Relaxed structures from a DFT study of one Pd atom on free-standing monolayer 1H-MoS2 with one S vacancy in the upper face, at 2% biaxial tension

They can include metastable forms and reference structures, such as a clean host or a free molecule. Learned potentials proposed many of the starting structures, and made any amorphous part.

A slab (Mo27PdS53), relaxed in r2SCAN+rVV10:
81
Lattice="14.5613 8.407 0 -14.5613 8.407 0 0 0 17" pbc="T T F"
Pd 1.674 0.967 6.275
S 1.613 2.925 7.503
S -11.222 8.342 7.503
S 14.484 8.363 7.524
S -1.654 2.791 7.586
S 4.86 2.807 7.617
S -6.47 5.599 7.649
S -3.246 5.604 7.646
S -0.019 5.631 7.622
S 3.241 5.627 7.63
S 6.473 5.611 7.641
S 9.709 5.606 7.631
S -8.068 8.401 7.63
S 1.614 8.412 7.649
S 8.088 8.411 7.646
S 11.317 8.431 7.591
S -6.466 11.208 7.641
S -3.234 11.206 7.646
S -0.006 11.2 7.645
S 3.23 11.201 7.646
S 9.696 11.21 7.645
S -1.601 13.993 7.591
S 1.59 13.987 7.586
S 4.867 13.983 7.622
S -4.85 8.405 7.654
S -1.626 8.412 7.652
S 4.854 8.411 7.654
S 6.472 11.201 7.651
Mo 1.587 0.917 8.994
Mo -0.027 3.722 9.113
Mo 3.232 3.735 9.138
Mo 11.356 6.557 9.134
Mo -9.71 9.339 9.138
Mo 12.966 9.323 9.091
Mo 3.209 14.931 9.113
Mo -0.004 14.974 9.091
Mo -3.239 3.724 9.169
Mo 6.47 3.736 9.167
Mo -8.097 6.536 9.171
Mo -4.857 6.535 9.189
Mo -1.626 6.537 9.179
Mo 1.612 6.534 9.171
Mo 4.852 6.538 9.181
Mo 8.097 6.541 9.175
Mo -6.473 9.34 9.181
Mo -3.237 9.345 9.191
Mo -0.005 9.341 9.188
Mo 3.231 9.341 9.189
Mo 6.474 9.338 9.191
Mo 9.718 9.341 9.173
Mo -4.848 12.149 9.175
Mo 1.605 12.148 9.169
Mo 4.848 12.138 9.179
Mo 8.086 12.14 9.188
Mo -1.613 12.153 9.173
S 1.566 2.703 10.589
S -11.438 8.412 10.589
S -1.576 2.736 10.663
S 4.833 2.791 10.684
S -6.484 5.606 10.72
S -3.233 5.588 10.718
S -0.006 5.567 10.69
S 3.224 5.581 10.702
S 6.475 5.599 10.711
S 9.74 5.624 10.694
S -8.116 8.409 10.702
S -4.859 8.407 10.725
S -1.621 8.402 10.725
S 1.613 8.396 10.72
S 4.851 8.402 10.725
S 8.106 8.402 10.719
S 11.408 8.406 10.67
S -6.475 11.216 10.711
S -3.232 11.227 10.719
S -0.003 11.22 10.717
S 3.222 11.221 10.718
S 6.466 11.21 10.725
S 9.714 11.202 10.717
S 4.818 14.026 10.69
S -1.578 14.084 10.67
S 1.581 14.081 10.663

A slab (Mo27PdS53), relaxed in r2SCAN+rVV10:
81
Lattice="14.5613 8.407 0 -14.5613 8.407 0 0 0 17" pbc="T T F"
Pd 11.334 6.544 6.292
S 0.012 0.007 7.548
S 11.353 8.533 7.508
S -1.495 13.973 7.508
S -4.858 2.825 7.62
S -1.618 2.811 7.575
S 1.64 2.791 7.584
S 4.857 2.805 7.633
S -9.701 5.61 7.622
S -6.47 5.613 7.636
S -3.234 5.607 7.631
S 0.007 5.608 7.622
S 3.238 5.602 7.635
S 6.455 5.605 7.628
S 9.629 5.56 7.558
S -11.325 8.433 7.584
S -8.091 8.411 7.635
S -4.853 8.405 7.638
S -1.611 8.403 7.632
S 1.626 8.405 7.636
S 4.852 8.409 7.638
S 8.087 8.418 7.615
S -6.48 11.196 7.628
S -3.228 11.203 7.615
S 0.018 11.195 7.62
S 3.239 11.21 7.631
S 6.471 11.218 7.632
S 1.625 14.008 7.575
Mo -1.57 0.931 9.067
Mo 1.585 0.916 9.084
Mo 0.008 3.707 9.126
Mo 8.085 6.549 9.146
Mo -11.347 6.561 9.126
Mo 11.369 6.565 9.058
Mo 9.72 9.356 9.135
Mo -4.848 12.135 9.146
Mo -1.599 12.147 9.135
Mo 0.021 14.99 9.067
Mo -6.469 3.744 9.168
Mo -3.223 3.728 9.153
Mo 3.232 3.724 9.162
Mo 6.473 3.738 9.169
Mo -8.093 6.546 9.169
Mo -4.848 6.538 9.174
Mo -1.612 6.532 9.165
Mo 1.622 6.533 9.169
Mo 4.852 6.537 9.174
Mo -9.721 9.345 9.162
Mo -6.475 9.341 9.174
Mo -3.228 9.343 9.164
Mo 0.007 9.34 9.169
Mo 3.237 9.347 9.174
Mo 6.477 9.347 9.164
Mo 1.616 12.159 9.154
Mo 4.85 12.152 9.165
S 9.766 5.639 10.625
S 11.413 8.389 10.606
S -1.59 14.097 10.606
S -1.568 2.731 10.657
S 1.577 2.731 10.662
S -4.839 2.795 10.693
S 4.849 2.8 10.704
S -9.736 5.625 10.686
S -6.473 5.609 10.708
S -3.223 5.589 10.703
S 0.003 5.571 10.686
S 3.231 5.59 10.707
S 6.485 5.612 10.702
S -11.409 8.408 10.662
S -8.105 8.41 10.707
S -4.846 8.411 10.707
S -1.613 8.404 10.703
S 1.62 8.404 10.708
S 4.861 8.412 10.708
S 8.115 8.413 10.686
S -6.459 11.218 10.702
S -3.218 11.229 10.686
S 0.001 11.226 10.693
S 3.229 11.229 10.703
S 6.471 11.216 10.703
S 1.581 14.09 10.657

A slab (Mo27PdS53), relaxed in r2SCAN+rVV10:
81
Lattice="14.5613 8.407 0 -14.5613 8.407 0 0 0 17" pbc="T T F"
Pd 14.499 8.44 5.879
S -4.853 2.801 8.047
S -1.631 2.767 8.013
S 1.63 2.769 8.012
S 4.852 2.801 8.048
S -9.715 5.609 8.035
S -6.473 5.606 8.047
S -3.237 5.596 8.046
S 0 5.593 8.036
S 3.237 5.596 8.046
S 6.472 5.605 8.047
S 9.716 5.608 8.035
S -11.347 8.433 8.012
S -8.095 8.412 8.046
S -1.618 8.404 8.048
S 1.617 8.404 8.047
S 8.095 8.411 8.044
S 11.347 8.433 8.012
S 14.558 8.407 8.015
S -6.47 11.209 8.047
S -3.229 11.21 8.046
S 0 11.208 8.048
S 3.228 11.21 8.045
S 6.47 11.21 8.046
S -1.583 14.016 8.011
S 1.584 14.015 8.011
S -4.854 8.406 8.051
S 4.853 8.406 8.05
Mo 1.583 0.913 9.537
Mo -0.001 3.697 9.548
Mo -11.358 6.556 9.547
Mo 11.358 6.556 9.546
Mo 12.976 9.319 9.54
Mo 0.002 14.983 9.537
Mo -6.472 3.736 9.582
Mo -3.228 3.722 9.578
Mo 3.227 3.722 9.578
Mo 6.472 3.736 9.583
Mo -8.098 6.543 9.577
Mo -4.853 6.535 9.585
Mo -1.617 6.527 9.579
Mo 1.617 6.527 9.578
Mo 4.852 6.534 9.584
Mo 8.098 6.542 9.577
Mo -9.724 9.341 9.578
Mo -6.475 9.342 9.585
Mo -3.233 9.342 9.585
Mo 0 9.339 9.584
Mo 3.233 9.342 9.584
Mo 6.475 9.342 9.583
Mo 9.722 9.34 9.577
Mo -4.845 12.148 9.577
Mo 4.846 12.148 9.577
Mo -1.61 12.155 9.577
Mo 1.61 12.155 9.577
S -1.577 2.743 11.093
S 1.576 2.742 11.092
S -4.847 2.797 11.117
S 4.846 2.798 11.117
S -9.737 5.621 11.098
S -6.479 5.606 11.117
S -3.229 5.591 11.117
S 0 5.569 11.099
S 3.228 5.591 11.117
S 6.479 5.606 11.117
S 9.737 5.621 11.097
S -11.397 8.398 11.091
S -8.104 8.407 11.117
S -4.854 8.406 11.121
S -1.616 8.398 11.118
S 1.616 8.398 11.118
S 4.854 8.406 11.119
S 8.103 8.406 11.115
S 11.394 8.397 11.092
S -6.466 11.214 11.118
S -3.229 11.221 11.117
S 0 11.216 11.118
S 3.229 11.221 11.116
S 6.466 11.214 11.116
S -1.588 14.075 11.091
S 1.589 14.075 11.092

A slab (Mo27PdS53), relaxed in r2SCAN+rVV10:
81
Lattice="14.5613 8.407 0 -14.5613 8.407 0 0 0 17" pbc="T T F"
S 0.431 16.398 6.727
S 1.637 2.827 6.92
S -1.74 3.348 6.876
S -11.057 8.279 6.906
S 7.885 8.264 7.048
S 11.082 8.277 6.992
S 1.779 13.821 6.985
S -1.631 13.975 7.026
S 6.396 5.528 7.109
S -6.399 5.567 7.14
S 3.219 5.606 7.091
S 0.019 5.823 7.059
S -3.258 5.899 7.076
S -7.993 8.359 7.105
S 4.811 8.369 7.14
S -1.597 8.535 7.135
S 1.635 8.465 7.132
S -9.699 11.165 7.066
S -6.49 11.185 7.121
S -3.237 11.23 7.124
S 0.029 11.226 7.122
S 3.31 11.157 7.128
S 6.542 11.157 7.137
S -4.944 13.933 7.089
S 4.985 13.917 7.082
S -4.845 8.483 7.15
S 9.85 11.099 7.161
Pd -0.56 1.466 7.339
Mo -12.706 9.135 8.306
Mo 0.184 14.812 8.412
Mo -2.81 1.638 8.494
Mo 0.01 3.928 8.498
Mo 3.335 14.873 8.547
Mo 3.21 3.681 8.561
Mo -3.21 4.131 8.637
Mo 1.628 6.59 8.646
Mo 9.423 9.07 8.623
Mo -9.654 9.275 8.588
Mo -8.132 12.086 8.644
Mo 1.698 12.117 8.646
Mo -1.6 12.175 8.632
Mo -3.293 14.864 8.567
Mo -8.024 6.496 8.65
Mo 4.812 6.485 8.659
Mo 7.99 6.454 8.651
Mo -4.85 6.633 8.693
Mo -1.605 6.691 8.662
Mo 3.246 9.332 8.687
Mo 6.43 9.276 8.678
Mo -6.467 9.353 8.678
Mo -3.222 9.411 8.69
Mo 0.029 9.403 8.68
Mo -4.883 12.124 8.658
Mo 4.925 12.092 8.66
Mo 8.16 12.093 8.666
S 1.518 2.612 9.923
S -1.604 3.009 10.065
S -11.336 8.33 10.056
S 11.253 8.344 10.091
S -9.779 11.139 10.135
S 9.858 11.093 10.099
S -1.504 14.138 10.059
S 1.688 14.05 10.103
S 3.19 5.516 10.158
S 6.399 5.516 10.199
S -6.433 5.562 10.206
S 0.022 5.665 10.158
S 4.817 8.348 10.22
S -8.085 8.372 10.184
S 1.628 8.427 10.219
S -4.854 8.486 10.236
S -1.586 8.513 10.229
S -6.507 11.208 10.208
S 3.291 11.206 10.214
S 6.539 11.173 10.205
S -3.218 11.282 10.204
S 0.028 11.278 10.193
S -4.876 13.984 10.166
S 4.897 13.982 10.16
S -3.216 5.825 10.273
S 7.941 8.261 10.264

A slab (Mo27PdS53), relaxed in r2SCAN+rVV10:
81
Lattice="14.5613 8.407 0 -14.5613 8.407 0 0 0 17" pbc="T T F"
S 13.95 8.055 6.569
S 11.065 8.331 7.011
S -1.814 13.825 7.011
S -1.583 2.817 7.096
S 9.548 5.513 7.149
S 1.647 14.035 7.096
S 1.652 3.001 7.225
S -6.407 5.54 7.226
S -9.646 5.578 7.242
S -3.209 5.578 7.208
S 0.007 5.671 7.242
S 3.217 5.819 7.211
S -11.136 8.338 7.225
S -7.914 8.284 7.212
S -4.818 8.356 7.244
S -1.621 8.416 7.219
S 7.989 8.369 7.194
S 1.594 8.496 7.226
S 4.827 8.464 7.244
S -3.319 11.141 7.194
S -0.028 11.223 7.174
S 3.226 11.247 7.208
S 6.478 11.203 7.219
S 9.705 11.178 7.174
S 6.378 5.549 7.262
S -6.567 11.156 7.262
S 4.684 2.704 7.418
Pd 1.033 0.596 7.841
Mo 12.8 9.151 8.375
Mo -0.236 14.917 8.375
Mo 11.21 6.472 8.59
Mo -3.202 3.66 8.69
Mo -0.002 3.77 8.743
Mo 8.019 6.505 8.742
Mo 9.648 9.291 8.683
Mo -4.918 12.1 8.742
Mo -1.691 12.117 8.683
Mo 1.568 12.211 8.689
Mo 3.264 14.927 8.743
Mo 6.415 3.703 8.83
Mo -7.982 6.461 8.791
Mo -4.805 6.475 8.771
Mo -1.62 6.552 8.758
Mo 4.831 6.622 8.805
Mo 1.604 6.671 8.791
Mo -6.411 9.28 8.805
Mo -3.23 9.319 8.765
Mo -0.026 9.4 8.751
Mo 3.205 9.415 8.771
Mo 6.455 9.357 8.765
Mo 4.864 12.135 8.758
Mo 8.127 12.091 8.751
Mo 2.882 1.664 8.942
Mo 3.166 4.137 8.861
Mo -9.396 9.081 8.861
S -1.556 2.551 10.105
S 11.367 8.325 10.099
S -1.668 14.089 10.099
S 1.432 14.191 10.105
S 9.681 5.589 10.232
S 9.763 11.13 10.25
S -0.041 11.298 10.25
S -6.386 5.505 10.32
S -3.186 5.506 10.277
S -0.027 5.642 10.285
S 6.444 5.6 10.327
S -4.779 8.348 10.322
S -1.611 8.423 10.301
S 8.08 8.381 10.274
S 1.575 8.531 10.32
S 4.84 8.501 10.322
S -6.489 11.188 10.327
S -3.263 11.214 10.274
S 6.489 11.207 10.301
S 3.175 11.302 10.277
S 4.872 13.97 10.285
S 4.761 2.748 10.357
S 1.613 3.061 10.419
S 3.213 5.877 10.431
S -11.104 8.273 10.419
S -7.865 8.252 10.431

A slab (Mo27PdS53), relaxed in r2SCAN+rVV10:
81
Lattice="14.5613 8.407 0 -14.5613 8.407 0 0 0 17" pbc="T T F"
S -0.004 0.008 6.845
S -1.635 2.814 6.813
S 1.627 2.814 6.812
S -9.709 5.61 6.847
S -0.004 5.615 6.849
S 9.701 5.611 6.849
S -11.32 8.424 6.81
S 11.311 8.424 6.813
S -1.618 14.005 6.813
S 1.61 14.005 6.811
S -4.861 2.812 6.856
S 4.852 2.812 6.853
S -6.474 5.612 6.858
S -3.242 5.614 6.857
S 3.235 5.614 6.855
S 6.467 5.613 6.858
S -8.091 8.416 6.853
S -4.857 8.414 6.862
S -1.623 8.415 6.859
S 1.615 8.415 6.859
S 4.85 8.414 6.862
S 8.083 8.416 6.856
S -6.475 11.216 6.857
S -3.239 11.213 6.856
S -0.005 11.213 6.855
S 3.232 11.214 6.854
S 6.468 11.215 6.858
Mo -1.634 0.949 8.332
Mo 1.627 0.948 8.331
Mo -0.003 14.939 8.331
Mo -6.476 3.744 8.395
Mo -3.236 3.74 8.387
Mo -0.004 3.724 8.362
Mo 3.228 3.74 8.385
Mo 6.468 3.744 8.393
Mo -8.097 6.548 8.389
Mo -4.857 6.545 8.397
Mo -1.622 6.543 8.392
Mo 1.614 6.543 8.391
Mo 4.849 6.545 8.397
Mo 8.088 6.548 8.391
Mo -11.347 6.557 8.361
Mo 11.339 6.556 8.362
Mo -9.718 9.348 8.382
Mo -6.478 9.349 8.396
Mo -0.004 9.348 8.395
Mo 6.469 9.349 8.397
Mo 9.708 9.347 8.386
Mo -3.239 9.35 8.398
Mo 3.231 9.35 8.397
Mo -4.855 12.152 8.39
Mo -1.62 12.156 8.386
Mo 1.612 12.157 8.384
Mo 4.846 12.153 8.389
S -4.853 2.807 9.926
S -1.592 2.762 9.897
S 1.585 2.761 9.897
S 4.845 2.806 9.923
S -9.731 5.624 9.912
S -6.481 5.614 9.93
S -3.235 5.604 9.93
S -0.003 5.59 9.914
S 3.227 5.603 9.928
S 6.472 5.612 9.93
S 9.723 5.623 9.913
S -11.383 8.413 9.895
S -8.105 8.414 9.926
S -4.858 8.415 9.933
S -1.62 8.411 9.932
S 1.613 8.411 9.931
S 4.849 8.414 9.933
S 8.094 8.414 9.929
S 11.377 8.412 9.896
S -6.473 11.22 9.93
S -3.235 11.226 9.929
S -0.003 11.223 9.924
S 3.227 11.227 9.927
S 6.464 11.221 9.931
S -1.595 14.069 9.897
S 1.589 14.067 9.896
Pd -0.002 0.006 10.19

A slab (Mo27PdS53), relaxed in r2SCAN+rVV10:
81
Lattice="14.5613 8.407 0 -14.5613 8.407 0 0 0 17" pbc="T T F"
S -13.949 8.065 6.569
S -11.063 8.341 7.011
S 1.815 13.835 7.011
S 1.584 2.827 7.097
S -9.546 5.523 7.149
S -1.646 14.046 7.097
S -1.652 3.013 7.225
S 3.209 5.588 7.209
S 6.407 5.55 7.227
S 9.647 5.589 7.242
S -0.006 5.682 7.242
S -3.216 5.83 7.212
S 7.915 8.294 7.212
S 11.137 8.348 7.225
S -7.987 8.379 7.195
S 1.622 8.427 7.22
S 4.818 8.366 7.245
S -4.826 8.475 7.245
S -1.593 8.507 7.227
S -9.704 11.189 7.175
S -6.477 11.213 7.219
S 0.029 11.234 7.175
S 3.32 11.152 7.195
S -3.225 11.258 7.209
S -6.377 5.559 7.262
S 6.568 11.167 7.262
S -4.683 2.715 7.418
Pd -1.031 0.61 7.84
Mo -12.798 9.16 8.375
Mo 0.238 14.929 8.376
Mo -11.208 6.482 8.59
Mo 3.203 3.67 8.69
Mo 0.002 3.781 8.744
Mo -8.018 6.515 8.742
Mo 11.298 6.532 8.743
Mo -9.647 9.302 8.683
Mo 1.692 12.128 8.684
Mo 4.92 12.11 8.742
Mo -1.567 12.223 8.69
Mo -6.413 3.714 8.831
Mo 4.806 6.485 8.772
Mo 7.983 6.471 8.791
Mo -4.829 6.633 8.805
Mo 1.621 6.562 8.759
Mo -1.603 6.682 8.791
Mo 3.231 9.33 8.766
Mo 6.412 9.29 8.805
Mo -6.454 9.368 8.766
Mo -3.204 9.426 8.772
Mo 0.027 9.411 8.752
Mo -8.126 12.102 8.752
Mo -4.863 12.146 8.758
Mo -2.88 1.674 8.942
Mo -3.166 4.147 8.861
Mo 9.397 9.091 8.861
S 1.556 2.561 10.105
S -11.366 8.335 10.099
S 1.67 14.1 10.099
S -1.43 14.203 10.105
S -9.679 5.6 10.233
S 3.187 5.517 10.278
S 6.387 5.516 10.32
S -6.443 5.611 10.328
S 0.028 5.652 10.286
S -8.079 8.391 10.274
S 1.612 8.434 10.302
S 4.78 8.358 10.323
S -4.838 8.512 10.323
S -1.574 8.542 10.32
S -9.763 11.14 10.251
S -6.488 11.218 10.301
S 3.264 11.225 10.274
S 6.491 11.198 10.328
S -3.174 11.313 10.278
S 0.042 11.309 10.251
S -4.871 13.981 10.285
S -4.759 2.759 10.357
S -1.612 3.072 10.419
S -3.212 5.887 10.431
S 7.867 8.262 10.431
S 11.105 8.284 10.419

A slab (Mo27PdS53), relaxed in r2SCAN+rVV10:
81
Lattice="14.5613 8.407 0 -14.5613 8.407 0 0 0 17" pbc="T T F"
Pd -0.019 2.049 6.239
S -1.749 2.77 7.572
S 1.712 2.77 7.572
S -0.018 5.596 7.622
S -11.336 8.409 7.613
S 11.299 8.409 7.613
S -1.616 13.984 7.624
S 1.579 13.984 7.624
S -0.018 16.773 7.566
S -6.5 5.597 7.688
S -3.281 5.596 7.671
S 3.245 5.596 7.671
S 6.463 5.597 7.688
S -8.108 8.402 7.682
S -4.878 8.399 7.688
S -1.641 8.395 7.669
S 1.604 8.395 7.669
S 4.842 8.399 7.688
S 8.071 8.402 7.682
S -9.697 11.206 7.68
S -6.482 11.199 7.687
S -3.251 11.195 7.676
S -0.018 11.191 7.67
S 3.214 11.195 7.676
S 6.446 11.199 7.687
S 9.66 11.206 7.681
S -4.872 13.999 7.667
S 4.835 13.999 7.667
Mo -0.018 3.678 9.095
Mo -12.985 9.303 9.102
Mo 12.948 9.304 9.102
Mo -0.019 14.959 9.128
Mo -3.282 3.727 9.209
Mo 3.245 3.727 9.209
Mo -8.121 6.534 9.216
Mo -4.879 6.531 9.223
Mo -1.639 6.512 9.188
Mo 1.603 6.512 9.188
Mo 4.842 6.531 9.223
Mo 8.085 6.534 9.216
Mo -9.74 9.334 9.204
Mo -6.493 9.334 9.226
Mo -3.251 9.329 9.216
Mo -0.018 9.322 9.205
Mo 3.215 9.33 9.216
Mo 6.456 9.334 9.226
Mo 9.703 9.333 9.204
Mo -8.094 12.135 9.225
Mo -4.859 12.137 9.215
Mo -1.627 12.138 9.201
Mo 1.591 12.138 9.201
Mo 4.822 12.137 9.215
Mo 8.057 12.135 9.226
Mo -3.222 14.951 9.164
Mo 3.185 14.951 9.164
S -1.587 2.724 10.652
S 1.55 2.725 10.651
S -0.018 5.516 10.678
S -3.246 5.589 10.746
S 3.209 5.589 10.746
S -11.441 8.397 10.694
S -1.63 8.373 10.739
S 1.593 8.374 10.739
S 11.404 8.397 10.694
S -3.238 11.208 10.749
S -0.018 11.199 10.741
S 3.202 11.208 10.749
S -4.831 14.022 10.731
S 4.794 14.022 10.731
S -1.596 14.069 10.701
S 1.559 14.068 10.7
S -6.504 5.601 10.759
S 6.467 5.601 10.759
S -8.131 8.4 10.753
S -4.87 8.4 10.76
S 4.834 8.4 10.76
S 8.094 8.4 10.754
S -9.724 11.194 10.755
S -6.475 11.205 10.76
S 6.438 11.205 10.761
S 9.687 11.194 10.755
